Relaxed structures from a DFT study of the reaction GeH3* → GeH2* + H* (decomposition of an adsorbed fragment; the group's H moves to a surface Si atom that is two bonds from its site, and its Ge atom bonds to a surface Si atom that is bonded to its site) at the two atoms of one dimer (Si-GeH3 and Si-H) on otherwise clean Si(001)-2×1, strained by +3.0% in its plane

They can include metastable forms and reference structures, such as a clean host or a free molecule. Learned potentials proposed many of the starting structures, and made any amorphous part.

A slab (GeH36Si112), relaxed in r2SCAN+rVV10 with the first 64 atoms held:
149
Lattice="15.836 0 0 0 15.836 0 0 0 25" pbc="T T F"
H 1.98 0.826 6
H 5.939 0.826 6
H 9.898 0.826 6
H 13.857 0.826 6
H 1.98 3.134 6
H 5.939 3.134 6
H 9.898 3.134 6
H 13.857 3.134 6
H 1.98 4.785 6
H 5.939 4.785 6
H 9.898 4.785 6
H 13.857 4.785 6
H 1.98 7.093 6
H 5.939 7.093 6
H 9.898 7.093 6
H 13.857 7.093 6
H 1.98 8.743 6
H 5.939 8.743 6
H 9.898 8.743 6
H 13.857 8.743 6
H 1.98 11.052 6
H 5.939 11.052 6
H 9.898 11.052 6
H 13.857 11.052 6
H 1.98 12.703 6
H 5.939 12.703 6
H 9.898 12.703 6
H 13.857 12.703 6
H 1.98 15.011 6
H 5.939 15.011 6
H 9.898 15.011 6
H 13.857 15.011 6
Si 1.98 1.98 6.942
Si 5.939 1.98 6.942
Si 9.898 1.98 6.942
Si 13.857 1.98 6.942
Si 1.98 5.939 6.942
Si 5.939 5.939 6.942
Si 9.898 5.939 6.942
Si 13.857 5.939 6.942
Si 1.98 9.898 6.942
Si 5.939 9.898 6.942
Si 9.898 9.898 6.942
Si 13.857 9.898 6.942
Si 1.98 13.857 6.942
Si 5.939 13.857 6.942
Si 9.898 13.857 6.942
Si 13.857 13.857 6.942
Si 0 1.98 8.273
Si 3.959 1.98 8.273
Si 7.918 1.98 8.273
Si 11.877 1.98 8.273
Si 0 5.939 8.273
Si 3.959 5.939 8.273
Si 7.918 5.939 8.273
Si 11.877 5.939 8.273
Si 0 9.898 8.273
Si 3.959 9.898 8.273
Si 7.918 9.898 8.273
Si 11.877 9.898 8.273
Si 0 13.857 8.273
Si 3.959 13.857 8.273
Si 7.918 13.857 8.273
Si 11.877 13.857 8.273
Si 4.013 0 9.591
Si 7.906 0.003 9.603
Si 11.919 0.002 9.611
Si 15.815 0 9.604
Si 3.973 3.955 9.594
Si 7.883 3.967 9.611
Si 11.893 3.964 9.606
Si 15.789 3.953 9.583
Si 4.006 7.918 9.586
Si 7.891 7.916 9.596
Si 11.917 7.917 9.609
Si 15.818 7.918 9.597
Si 3.975 11.881 9.596
Si 7.889 11.869 9.617
Si 11.886 11.871 9.61
Si 15.786 11.882 9.585
Si 2.01 0 10.817
Si 1.951 3.954 10.817
Si 2.006 7.917 10.817
Si 9.897 7.912 10.84
Si 1.95 11.882 10.817
Si 9.913 0.013 10.859
Si 9.888 4.009 10.869
Si 9.888 11.826 10.891
Si 5.958 0.001 11.018
Si 13.875 0.002 11.041
Si 5.912 3.949 11.012
Si 13.854 3.942 11.001
Si 5.943 7.914 11.01
Si 13.881 7.916 11.025
Si 5.916 11.884 11.017
Si 13.848 11.892 11.007
Si 1.982 1.977 12.104
Si 9.918 2.014 12.126
Si 1.981 5.936 12.098
Si 1.979 9.899 12.098
Si 9.919 13.844 12.128
Si 1.981 13.859 12.103
Si 9.901 5.99 12.174
Si 9.902 9.831 12.193
Si 5.928 1.973 12.403
Si 13.862 1.988 12.417
Si 5.916 5.924 12.378
Si 13.888 5.906 12.37
Si 5.909 9.904 12.379
Si 13.889 9.923 12.374
Si 5.923 13.864 12.405
Si 13.862 13.854 12.419
Si 3.832 1.876 13.621
Si 8.031 2.044 13.602
Si 11.758 1.962 13.625
Si 0.13 2.077 13.619
Si 0.132 5.83 13.608
Si 7.987 5.938 13.601
Si 11.821 5.943 13.589
Si 3.832 6.032 13.605
Si 3.827 9.8 13.607
Si 7.968 9.851 13.618
Si 11.827 9.855 13.605
Si 0.133 10.002 13.61
Si 0.131 13.76 13.62
Si 8.027 13.825 13.604
Si 11.759 13.916 13.626
Si 3.828 13.96 13.623
Si 1.011 0.001 14.332
Si 8.976 0.019 14.318
Si 2.956 3.955 14.325
Si 1.002 7.916 14.312
Si 2.954 11.879 14.325
Si 8.775 11.834 14.613
Si 11.074 11.867 14.577
Si 11.111 3.974 14.69
Si 8.706 3.995 14.786
Si 11.187 0.019 14.889
Si 8.034 7.89 14.9
Si 11.851 7.894 14.929
Si 3.238 0.001 14.989
Si 0.732 3.957 14.972
Si 3.229 7.915 14.952
Si 0.73 11.878 14.972
H 13.111 7.888 15.74
H 8.221 3.968 16.196
Ge 9.923 7.888 16.33
H 9.92 6.632 17.206
H 9.918 9.119 17.239

A slab (GeH36Si112), relaxed in r2SCAN+rVV10 with the first 64 atoms held:
149
Lattice="15.836 0 0 0 15.836 0 0 0 25" pbc="T T F"
H 1.98 0.826 6
H 5.939 0.826 6
H 9.898 0.826 6
H 13.857 0.826 6
H 1.98 3.134 6
H 5.939 3.134 6
H 9.898 3.134 6
H 13.857 3.134 6
H 1.98 4.785 6
H 5.939 4.785 6
H 9.898 4.785 6
H 13.857 4.785 6
H 1.98 7.093 6
H 5.939 7.093 6
H 9.898 7.093 6
H 13.857 7.093 6
H 1.98 8.743 6
H 5.939 8.743 6
H 9.898 8.743 6
H 13.857 8.743 6
H 1.98 11.052 6
H 5.939 11.052 6
H 9.898 11.052 6
H 13.857 11.052 6
H 1.98 12.703 6
H 5.939 12.703 6
H 9.898 12.703 6
H 13.857 12.703 6
H 1.98 15.011 6
H 5.939 15.011 6
H 9.898 15.011 6
H 13.857 15.011 6
Si 1.98 1.98 6.942
Si 5.939 1.98 6.942
Si 9.898 1.98 6.942
Si 13.857 1.98 6.942
Si 1.98 5.939 6.942
Si 5.939 5.939 6.942
Si 9.898 5.939 6.942
Si 13.857 5.939 6.942
Si 1.98 9.898 6.942
Si 5.939 9.898 6.942
Si 9.898 9.898 6.942
Si 13.857 9.898 6.942
Si 1.98 13.857 6.942
Si 5.939 13.857 6.942
Si 9.898 13.857 6.942
Si 13.857 13.857 6.942
Si 0 1.98 8.273
Si 3.959 1.98 8.273
Si 7.918 1.98 8.273
Si 11.877 1.98 8.273
Si 0 5.939 8.273
Si 3.959 5.939 8.273
Si 7.918 5.939 8.273
Si 11.877 5.939 8.273
Si 0 9.898 8.273
Si 3.959 9.898 8.273
Si 7.918 9.898 8.273
Si 11.877 9.898 8.273
Si 0 13.857 8.273
Si 3.959 13.857 8.273
Si 7.918 13.857 8.273
Si 11.877 13.857 8.273
Si 4.018 0 9.595
Si 7.904 0 9.602
Si 11.937 0 9.598
Si 15.823 0 9.603
Si 3.974 3.959 9.603
Si 7.865 3.961 9.605
Si 11.891 3.958 9.604
Si 15.779 3.958 9.595
Si 4.015 7.918 9.594
Si 7.894 7.918 9.596
Si 11.933 7.918 9.596
Si 15.824 7.918 9.602
Si 3.974 11.877 9.603
Si 7.864 11.875 9.605
Si 11.891 11.878 9.604
Si 15.778 11.878 9.595
Si 2.015 0 10.822
Si 9.931 0 10.821
Si 1.946 3.958 10.822
Si 9.873 3.966 10.839
Si 2.013 7.918 10.823
Si 9.919 7.918 10.81
Si 1.946 11.878 10.822
Si 9.873 11.87 10.838
Si 5.962 0 11.031
Si 13.883 0 11.038
Si 5.912 3.962 11.038
Si 13.833 3.954 11.029
Si 5.956 7.919 11.03
Si 13.881 7.919 11.03
Si 5.912 11.875 11.038
Si 13.833 11.882 11.029
Si 1.979 1.979 12.106
Si 9.9 1.976 12.113
Si 1.979 5.938 12.106
Si 9.875 5.951 12.103
Si 1.979 9.898 12.107
Si 9.876 9.886 12.103
Si 1.978 13.857 12.105
Si 9.9 13.86 12.112
Si 5.93 1.977 12.418
Si 13.856 1.98 12.425
Si 5.938 5.944 12.421
Si 13.865 5.934 12.409
Si 5.939 9.893 12.421
Si 13.865 9.903 12.409
Si 5.931 13.86 12.419
Si 13.857 13.857 12.426
Si 3.827 1.878 13.627
Si 11.749 1.873 13.633
Si 0.129 2.079 13.627
Si 8.036 2.066 13.62
Si 0.13 5.835 13.624
Si 8.052 5.914 13.608
Si 3.83 6.039 13.622
Si 11.751 5.986 13.593
Si 3.831 9.798 13.623
Si 8.053 9.923 13.608
Si 11.75 9.852 13.593
Si 0.13 10.001 13.625
Si 0.13 13.757 13.626
Si 8.037 13.769 13.619
Si 3.826 13.958 13.626
Si 11.749 13.963 13.633
Si 1.01 0 14.336
Si 8.929 0 14.339
Si 10.843 3.939 14.321
Si 2.95 3.959 14.334
Si 1.002 7.918 14.331
Si 2.95 11.878 14.334
Si 10.842 11.898 14.322
Si 8.627 7.919 14.773
Si 11.039 7.919 14.796
Si 8.626 3.984 14.904
Si 8.624 11.853 14.907
Si 3.234 0 14.992
Si 11.154 0 14.995
Si 0.726 3.957 14.987
Si 3.224 7.919 14.976
Si 0.725 11.879 14.987
H 11.566 7.92 16.192
H 6.271 7.977 16.948
Ge 7.798 7.925 16.999
H 8.224 6.659 17.736
H 8.308 9.144 17.76

A slab (GeH36Si112), relaxed in r2SCAN+rVV10 with the first 64 atoms held:
149
Lattice="15.836 0 0 0 15.836 0 0 0 25" pbc="T T F"
H 1.98 0.826 6
H 5.939 0.826 6
H 9.898 0.826 6
H 13.857 0.826 6
H 1.98 3.134 6
H 5.939 3.134 6
H 9.898 3.134 6
H 13.857 3.134 6
H 1.98 4.785 6
H 5.939 4.785 6
H 9.898 4.785 6
H 13.857 4.785 6
H 1.98 7.093 6
H 5.939 7.093 6
H 9.898 7.093 6
H 13.857 7.093 6
H 1.98 8.743 6
H 5.939 8.743 6
H 9.898 8.743 6
H 13.857 8.743 6
H 1.98 11.052 6
H 5.939 11.052 6
H 9.898 11.052 6
H 13.857 11.052 6
H 1.98 12.703 6
H 5.939 12.703 6
H 9.898 12.703 6
H 13.857 12.703 6
H 1.98 15.011 6
H 5.939 15.011 6
H 9.898 15.011 6
H 13.857 15.011 6
Si 1.98 1.98 6.942
Si 5.939 1.98 6.942
Si 9.898 1.98 6.942
Si 13.857 1.98 6.942
Si 1.98 5.939 6.942
Si 5.939 5.939 6.942
Si 9.898 5.939 6.942
Si 13.857 5.939 6.942
Si 1.98 9.898 6.942
Si 5.939 9.898 6.942
Si 9.898 9.898 6.942
Si 13.857 9.898 6.942
Si 1.98 13.857 6.942
Si 5.939 13.857 6.942
Si 9.898 13.857 6.942
Si 13.857 13.857 6.942
Si 0 1.98 8.273
Si 3.959 1.98 8.273
Si 7.918 1.98 8.273
Si 11.877 1.98 8.273
Si 0 5.939 8.273
Si 3.959 5.939 8.273
Si 7.918 5.939 8.273
Si 11.877 5.939 8.273
Si 0 9.898 8.273
Si 3.959 9.898 8.273
Si 7.918 9.898 8.273
Si 11.877 9.898 8.273
Si 0 13.857 8.273
Si 3.959 13.857 8.273
Si 7.918 13.857 8.273
Si 11.877 13.857 8.273
Si 3.986 0.002 9.612
Si 7.893 0.005 9.613
Si 11.889 0.011 9.624
Si 15.788 0.002 9.603
Si 11.929 3.944 9.581
Si 3.974 3.956 9.592
Si 7.88 3.96 9.583
Si 15.802 3.954 9.593
Si 3.991 7.927 9.586
Si 7.88 7.921 9.585
Si 11.929 7.93 9.579
Si 15.817 7.918 9.598
Si 4.001 11.87 9.606
Si 7.893 11.869 9.614
Si 11.889 11.869 9.621
Si 15.802 11.879 9.608
Si 9.908 3.941 10.775
Si 1.967 3.961 10.837
Si 1.996 7.919 10.834
Si 9.91 7.936 10.774
Si 1.989 11.877 10.836
Si 1.962 15.833 10.838
Si 9.88 0.04 10.895
Si 9.882 11.837 10.894
Si 5.946 0.007 11.037
Si 13.843 0.011 11.046
Si 13.865 3.945 11.019
Si 5.924 3.955 10.993
Si 5.931 7.937 11.002
Si 13.871 7.918 11.01
Si 5.952 11.854 11.045
Si 13.849 11.88 11.036
Si 9.998 5.939 11.94
Si 1.936 1.98 12.113
Si 1.998 5.941 12.123
Si 2.018 9.897 12.112
Si 1.976 13.854 12.127
Si 9.905 13.856 12.147
Si 9.881 2.043 12.173
Si 9.877 9.834 12.172
Si 5.934 5.945 12.326
Si 5.961 2.006 12.412
Si 13.857 1.99 12.441
Si 13.881 5.934 12.372
Si 13.827 9.887 12.399
Si 5.927 13.85 12.403
Si 13.839 13.861 12.426
Si 5.926 9.871 12.456
Si 8.122 5.942 13.284
Si 11.771 5.936 13.512
Si 0.134 1.985 13.644
Si 3.853 1.983 13.575
Si 11.742 2.014 13.64
Si 0.12 5.844 13.612
Si 3.879 6.045 13.621
Si 0.098 9.896 13.579
Si 3.813 9.892 13.646
Si 11.735 9.866 13.641
Si 3.844 13.747 13.632
Si 8.013 13.851 13.617
Si 0.102 13.954 13.629
Si 8.014 2.14 13.73
Si 8.008 9.738 13.729
Si 11.742 13.857 13.653
Si 8.931 0.062 14.35
Si 2.913 4.011 14.293
Si 1.07 7.879 14.296
Si 1.061 11.915 14.3
Si 2.904 15.793 14.297
Si 8.94 11.809 14.353
Si 11.148 0.025 14.791
Si 11.126 4.031 14.759
Si 8.719 4.219 14.779
Si 8.723 7.665 14.779
Si 11.131 7.844 14.757
Si 11.157 11.855 14.801
Si 0.692 0.029 14.906
Si 0.702 3.941 14.899
Si 3.283 7.941 14.923
Si 3.274 11.842 14.93
H 11.629 4.107 16.163
H 11.637 7.773 16.16
Ge 8.032 5.943 16.412
H 6.495 5.947 16.461
H 8.562 5.941 17.854

A slab (GeH36Si112), relaxed in r2SCAN+rVV10 with the first 64 atoms held:
149
Lattice="15.836 0 0 0 15.836 0 0 0 25" pbc="T T F"
H 1.98 0.826 6
H 5.939 0.826 6
H 9.898 0.826 6
H 13.857 0.826 6
H 1.98 3.134 6
H 5.939 3.134 6
H 9.898 3.134 6
H 13.857 3.134 6
H 1.98 4.785 6
H 5.939 4.785 6
H 9.898 4.785 6
H 13.857 4.785 6
H 1.98 7.093 6
H 5.939 7.093 6
H 9.898 7.093 6
H 13.857 7.093 6
H 1.98 8.743 6
H 5.939 8.743 6
H 9.898 8.743 6
H 13.857 8.743 6
H 1.98 11.052 6
H 5.939 11.052 6
H 9.898 11.052 6
H 13.857 11.052 6
H 1.98 12.703 6
H 5.939 12.703 6
H 9.898 12.703 6
H 13.857 12.703 6
H 1.98 15.011 6
H 5.939 15.011 6
H 9.898 15.011 6
H 13.857 15.011 6
Si 1.98 1.98 6.942
Si 5.939 1.98 6.942
Si 9.898 1.98 6.942
Si 13.857 1.98 6.942
Si 1.98 5.939 6.942
Si 5.939 5.939 6.942
Si 9.898 5.939 6.942
Si 13.857 5.939 6.942
Si 1.98 9.898 6.942
Si 5.939 9.898 6.942
Si 9.898 9.898 6.942
Si 13.857 9.898 6.942
Si 1.98 13.857 6.942
Si 5.939 13.857 6.942
Si 9.898 13.857 6.942
Si 13.857 13.857 6.942
Si 0 1.98 8.273
Si 3.959 1.98 8.273
Si 7.918 1.98 8.273
Si 11.877 1.98 8.273
Si 0 5.939 8.273
Si 3.959 5.939 8.273
Si 7.918 5.939 8.273
Si 11.877 5.939 8.273
Si 0 9.898 8.273
Si 3.959 9.898 8.273
Si 7.918 9.898 8.273
Si 11.877 9.898 8.273
Si 0 13.857 8.273
Si 3.959 13.857 8.273
Si 7.918 13.857 8.273
Si 11.877 13.857 8.273
Si 3.992 0.004 9.606
Si 7.889 0.013 9.623
Si 11.899 0.012 9.618
Si 15.817 0.002 9.597
Si 11.934 3.946 9.586
Si 3.976 3.953 9.586
Si 7.866 3.956 9.582
Si 15.823 3.958 9.599
Si 3.966 7.924 9.596
Si 7.87 7.919 9.59
Si 11.931 7.93 9.579
Si 15.807 7.92 9.581
Si 3.989 11.871 9.608
Si 7.879 11.87 9.612
Si 11.89 11.865 9.626
Si 15.806 11.873 9.611
Si 9.901 3.943 10.765
Si 1.953 7.918 10.833
Si 9.913 7.949 10.775
Si 1.983 15.834 10.847
Si 9.897 0.045 10.898
Si 1.987 3.986 10.85
Si 1.982 11.847 10.853
Si 9.87 11.837 10.885
Si 5.941 0.009 11.049
Si 5.915 3.952 10.998
Si 13.879 3.961 11.015
Si 5.913 7.935 11.005
Si 13.873 7.923 10.996
Si 5.94 11.857 11.044
Si 13.851 11.858 11.042
Si 13.867 15.834 11.013
Si 9.964 5.94 11.931
Si 2.015 1.991 12.108
Si 2.003 5.954 12.127
Si 1.986 9.878 12.13
Si 2.015 13.842 12.113
Si 9.896 13.849 12.142
Si 9.86 2.071 12.195
Si 9.867 9.846 12.187
Si 5.875 5.943 12.327
Si 5.898 2.005 12.428
Si 13.875 1.979 12.391
Si 13.944 5.95 12.367
Si 5.899 9.874 12.448
Si 13.897 9.864 12.422
Si 5.896 13.849 12.411
Si 13.857 13.862 12.398
Si 8.069 5.948 13.263
Si 11.811 5.97 13.458
Si 0.124 2.009 13.601
Si 3.814 2.002 13.643
Si 3.83 5.95 13.623
Si 11.782 9.788 13.611
Si 3.798 9.892 13.634
Si 0.115 13.827 13.598
Si 3.815 13.826 13.646
Si 8 13.837 13.594
Si 11.762 13.939 13.622
Si 11.799 1.909 13.66
Si 7.96 2.117 13.718
Si 0.156 6.105 13.653
Si 0.146 9.727 13.659
Si 7.987 9.776 13.712
Si 8.927 0.059 14.33
Si 10.983 3.98 14.329
Si 1.059 4.052 14.299
Si 1.061 11.784 14.294
Si 1.116 15.833 14.288
Si 11.006 11.854 14.402
Si 8.77 11.833 14.556
Si 8.649 4.195 14.748
Si 8.68 7.673 14.753
Si 11.082 7.813 14.758
Si 3.157 7.915 14.807
Si 3.32 15.834 14.84
Si 11.148 0.009 14.93
Si 3.282 3.984 14.852
Si 3.273 11.855 14.88
Si 0.722 7.913 15.108
H 11.603 7.731 16.154
H 3.791 7.91 16.161
Ge 8.086 5.937 16.408
H 6.558 5.881 16.542
H 8.713 5.911 17.809

A slab (GeH36Si112), relaxed in r2SCAN+rVV10 with the first 64 atoms held:
149
Lattice="15.836 0 0 0 15.836 0 0 0 25" pbc="T T F"
H 1.98 0.826 6
H 5.939 0.826 6
H 9.898 0.826 6
H 13.857 0.826 6
H 1.98 3.134 6
H 5.939 3.134 6
H 9.898 3.134 6
H 13.857 3.134 6
H 1.98 4.785 6
H 5.939 4.785 6
H 9.898 4.785 6
H 13.857 4.785 6
H 1.98 7.093 6
H 5.939 7.093 6
H 9.898 7.093 6
H 13.857 7.093 6
H 1.98 8.743 6
H 5.939 8.743 6
H 9.898 8.743 6
H 13.857 8.743 6
H 1.98 11.052 6
H 5.939 11.052 6
H 9.898 11.052 6
H 13.857 11.052 6
H 1.98 12.703 6
H 5.939 12.703 6
H 9.898 12.703 6
H 13.857 12.703 6
H 1.98 15.011 6
H 5.939 15.011 6
H 9.898 15.011 6
H 13.857 15.011 6
Si 1.98 1.98 6.942
Si 5.939 1.98 6.942
Si 9.898 1.98 6.942
Si 13.857 1.98 6.942
Si 1.98 5.939 6.942
Si 5.939 5.939 6.942
Si 9.898 5.939 6.942
Si 13.857 5.939 6.942
Si 1.98 9.898 6.942
Si 5.939 9.898 6.942
Si 9.898 9.898 6.942
Si 13.857 9.898 6.942
Si 1.98 13.857 6.942
Si 5.939 13.857 6.942
Si 9.898 13.857 6.942
Si 13.857 13.857 6.942
Si 0 1.98 8.273
Si 3.959 1.98 8.273
Si 7.918 1.98 8.273
Si 11.877 1.98 8.273
Si 0 5.939 8.273
Si 3.959 5.939 8.273
Si 7.918 5.939 8.273
Si 11.877 5.939 8.273
Si 0 9.898 8.273
Si 3.959 9.898 8.273
Si 7.918 9.898 8.273
Si 11.877 9.898 8.273
Si 0 13.857 8.273
Si 3.959 13.857 8.273
Si 7.918 13.857 8.273
Si 11.877 13.857 8.273
Si 3.995 0.003 9.613
Si 7.891 0.005 9.609
Si 11.876 0.009 9.615
Si 15.806 0.001 9.607
Si 11.933 3.948 9.58
Si 3.985 3.953 9.59
Si 7.887 3.955 9.59
Si 15.819 3.96 9.598
Si 3.969 7.925 9.598
Si 7.881 7.921 9.581
Si 11.923 7.93 9.572
Si 15.802 7.92 9.594
Si 3.994 11.873 9.61
Si 7.887 11.873 9.612
Si 11.886 11.865 9.622
Si 15.803 11.872 9.608
Si 9.922 3.933 10.785
Si 1.988 3.983 10.844
Si 9.912 7.945 10.773
Si 1.98 11.85 10.846
Si 1.981 0 10.86
Si 9.872 0.03 10.895
Si 1.958 7.919 10.854
Si 9.875 11.848 10.89
Si 5.955 0.01 11.041
Si 13.839 0.004 11.012
Si 5.93 3.946 10.999
Si 13.875 3.97 11.011
Si 5.929 7.934 10.986
Si 13.853 7.922 10.999
Si 5.947 11.864 11.046
Si 13.848 11.856 11.033
Si 9.994 5.941 11.942
Si 2.006 2.005 12.122
Si 1.998 5.938 12.145
Si 1.975 9.896 12.148
Si 2.002 13.83 12.123
Si 9.861 2.034 12.186
Si 9.864 9.844 12.17
Si 9.875 13.856 12.151
Si 5.931 5.948 12.309
Si 5.952 1.998 12.432
Si 13.829 1.989 12.383
Si 13.886 5.955 12.378
Si 5.948 9.868 12.428
Si 13.847 9.869 12.418
Si 5.938 13.859 12.414
Si 13.824 13.857 12.383
Si 8.108 5.945 13.273
Si 11.773 5.946 13.514
Si 3.852 1.934 13.617
Si 0.082 2.002 13.58
Si 11.755 2.032 13.639
Si 3.881 5.993 13.592
Si 0.115 6.115 13.629
Si 0.098 9.717 13.642
Si 3.847 9.839 13.601
Si 11.739 9.828 13.624
Si 0.077 13.839 13.581
Si 3.847 13.905 13.62
Si 8.016 13.86 13.643
Si 11.746 13.851 13.627
Si 8.014 2.102 13.724
Si 8.017 9.773 13.713
Si 1.113 0.002 14.249
Si 0.953 4.049 14.284
Si 0.937 11.789 14.289
Si 8.742 0.043 14.641
Si 11.043 0.026 14.645
Si 3.223 3.976 14.598
Si 8.736 11.835 14.638
Si 11.034 11.84 14.64
Si 3.204 11.864 14.6
Si 11.088 4.037 14.707
Si 8.69 4.2 14.761
Si 8.691 7.678 14.769
Si 11.098 7.838 14.767
Si 3.14 7.911 14.808
Si 3.307 0.002 14.909
Si 0.714 7.911 15.068
H 11.61 7.784 16.168
H 3.773 7.911 16.161
H 6.479 5.93 16.441
Ge 8.017 5.936 16.391
H 8.546 5.935 17.835

A slab (GeH36Si112), relaxed in r2SCAN+rVV10 with the first 64 atoms held:
149
Lattice="15.836 0 0 0 15.836 0 0 0 25" pbc="T T F"
H 1.98 0.826 6
H 5.939 0.826 6
H 9.898 0.826 6
H 13.857 0.826 6
H 1.98 3.134 6
H 5.939 3.134 6
H 9.898 3.134 6
H 13.857 3.134 6
H 1.98 4.785 6
H 5.939 4.785 6
H 9.898 4.785 6
H 13.857 4.785 6
H 1.98 7.093 6
H 5.939 7.093 6
H 9.898 7.093 6
H 13.857 7.093 6
H 1.98 8.743 6
H 5.939 8.743 6
H 9.898 8.743 6
H 13.857 8.743 6
H 1.98 11.052 6
H 5.939 11.052 6
H 9.898 11.052 6
H 13.857 11.052 6
H 1.98 12.703 6
H 5.939 12.703 6
H 9.898 12.703 6
H 13.857 12.703 6
H 1.98 15.011 6
H 5.939 15.011 6
H 9.898 15.011 6
H 13.857 15.011 6
Si 1.98 1.98 6.942
Si 5.939 1.98 6.942
Si 9.898 1.98 6.942
Si 13.857 1.98 6.942
Si 1.98 5.939 6.942
Si 5.939 5.939 6.942
Si 9.898 5.939 6.942
Si 13.857 5.939 6.942
Si 1.98 9.898 6.942
Si 5.939 9.898 6.942
Si 9.898 9.898 6.942
Si 13.857 9.898 6.942
Si 1.98 13.857 6.942
Si 5.939 13.857 6.942
Si 9.898 13.857 6.942
Si 13.857 13.857 6.942
Si 0 1.98 8.273
Si 3.959 1.98 8.273
Si 7.918 1.98 8.273
Si 11.877 1.98 8.273
Si 0 5.939 8.273
Si 3.959 5.939 8.273
Si 7.918 5.939 8.273
Si 11.877 5.939 8.273
Si 0 9.898 8.273
Si 3.959 9.898 8.273
Si 7.918 9.898 8.273
Si 11.877 9.898 8.273
Si 0 13.857 8.273
Si 3.959 13.857 8.273
Si 7.918 13.857 8.273
Si 11.877 13.857 8.273
Si 3.989 0.001 9.608
Si 7.904 0.004 9.626
Si 11.87 0.01 9.643
Si 15.791 0.003 9.598
Si 11.929 3.944 9.582
Si 3.977 3.955 9.589
Si 7.889 3.959 9.587
Si 15.804 3.953 9.592
Si 3.991 7.928 9.581
Si 7.88 7.924 9.583
Si 11.927 7.931 9.58
Si 15.826 7.918 9.59
Si 4.002 11.869 9.603
Si 7.891 11.869 9.611
Si 11.888 11.868 9.62
Si 15.806 11.879 9.604
Si 1.97 3.958 10.833
Si 9.919 3.95 10.791
Si 1.998 7.919 10.833
Si 9.91 7.955 10.784
Si 1.991 11.878 10.833
Si 1.964 15.832 10.833
Si 9.88 11.828 10.889
Si 5.946 0 11.031
Si 9.873 0.025 10.967
Si 13.848 0.008 11.032
Si 13.865 3.939 11.014
Si 5.925 3.953 10.988
Si 5.926 7.945 10.992
Si 13.882 7.916 10.991
Si 5.948 11.854 11.041
Si 13.851 11.883 11.023
Si 9.988 5.953 11.936
Si 1.94 1.977 12.109
Si 2 5.939 12.118
Si 2.021 9.898 12.11
Si 1.978 13.855 12.123
Si 9.868 2.08 12.22
Si 9.855 9.846 12.172
Si 9.886 13.806 12.173
Si 13.905 5.935 12.35
Si 5.921 5.952 12.306
Si 5.956 1.998 12.399
Si 13.88 1.983 12.429
Si 13.847 9.885 12.368
Si 5.934 13.848 12.398
Si 13.855 13.859 12.406
Si 5.934 9.872 12.452
Si 8.097 5.969 13.266
Si 11.804 5.972 13.482
Si 0.146 1.98 13.644
Si 3.855 1.979 13.572
Si 0.128 5.839 13.611
Si 3.878 6.042 13.614
Si 11.763 9.841 13.589
Si 0.102 9.896 13.574
Si 3.82 9.893 13.639
Si 3.85 13.749 13.623
Si 8.006 13.799 13.626
Si 11.768 13.887 13.628
Si 0.107 13.959 13.626
Si 11.786 1.942 13.651
Si 7.987 2.107 13.73
Si 8.017 9.786 13.717
Si 8.906 0.021 14.268
Si 2.914 4.006 14.289
Si 1.071 7.878 14.289
Si 1.058 11.918 14.297
Si 2.904 15.791 14.296
Si 11.004 3.996 14.382
Si 11.035 11.858 14.486
Si 8.667 4.216 14.741
Si 11.108 7.851 14.742
Si 8.701 7.69 14.751
Si 8.684 11.817 14.786
Si 0.692 0.028 14.917
Si 11.119 0 14.866
Si 0.702 3.937 14.904
Si 3.282 7.942 14.91
Si 3.273 11.844 14.917
H 11.621 7.797 16.143
H 8.297 11.874 16.224
Ge 8.091 5.958 16.404
H 6.558 5.925 16.529
H 8.691 5.94 17.82
